Relaxed surfaces of SmNbSi (P4/nmm)

Miller indices refer to the conventional cell with roughly a = 4.0 Å, c = 8.0 Å. A slab's termination, or an adsorbate's site, needn't be the most stable one. Unless it was free, the lattice is the bulk crystal's, which may come from another functional.

A (100) slab (4 Nb, 4 Si and 4 Sm atoms, net moment 2.9 μB), relaxed in r2SCAN:
12
Lattice="4.0264 0 0 0 8.0322 0 0 0 21.4996" pbc="T T F"
Sm 3.02 2.72 7.754
Si 3.02 6.162 7.885
Nb 1.007 7.846 7.9
Si 1.007 1.866 9.672
Nb 3.02 0.026 9.797
Sm 1.007 5.135 9.764
Sm 3.02 2.898 11.735
Nb 1.007 8.006 11.703
Si 3.02 6.166 11.827
Nb 3.02 0.186 13.599
Si 1.007 1.87 13.615
Sm 1.007 5.313 13.746

A (100) slab with O added as an adsorbate (8 Nb, 1 O, 8 Si and 8 Sm atoms, net moment 4.5 μB), relaxed in r2SCAN with the first 12 atoms held:
25
Lattice="-8.0528 0 0 -4.0264 -8.0322 0 0 0 21.4996" pbc="T T F"
Sm -9.059 -5.313 6.504
Sm -5.033 -5.313 6.504
Si -5.033 -1.87 6.635
Si -1.007 -1.87 6.635
Nb -7.046 -0.186 6.65
Nb -3.02 -0.186 6.65
Si -11.073 -6.166 8.422
Si -7.046 -6.166 8.422
Nb -9.059 -8.006 8.547
Nb -5.033 -8.006 8.547
Sm -7.046 -2.898 8.514
Sm -3.02 -2.898 8.514
Si -1.007 -1.851 10.45
Sm -9.059 -5.148 10.538
Sm -5.033 -5.138 10.526
Nb -7.05 -0.018 10.473
Nb -3.016 -0.018 10.473
Si -5.033 -1.875 10.615
Nb -9.06 -7.867 12.369
Nb -5.033 -7.941 12.433
Si -11.085 -6.189 12.403
Si -7.034 -6.189 12.403
Sm -7.2 -2.617 12.63
Sm -2.866 -2.617 12.63
O -1.007 -1.612 13.505
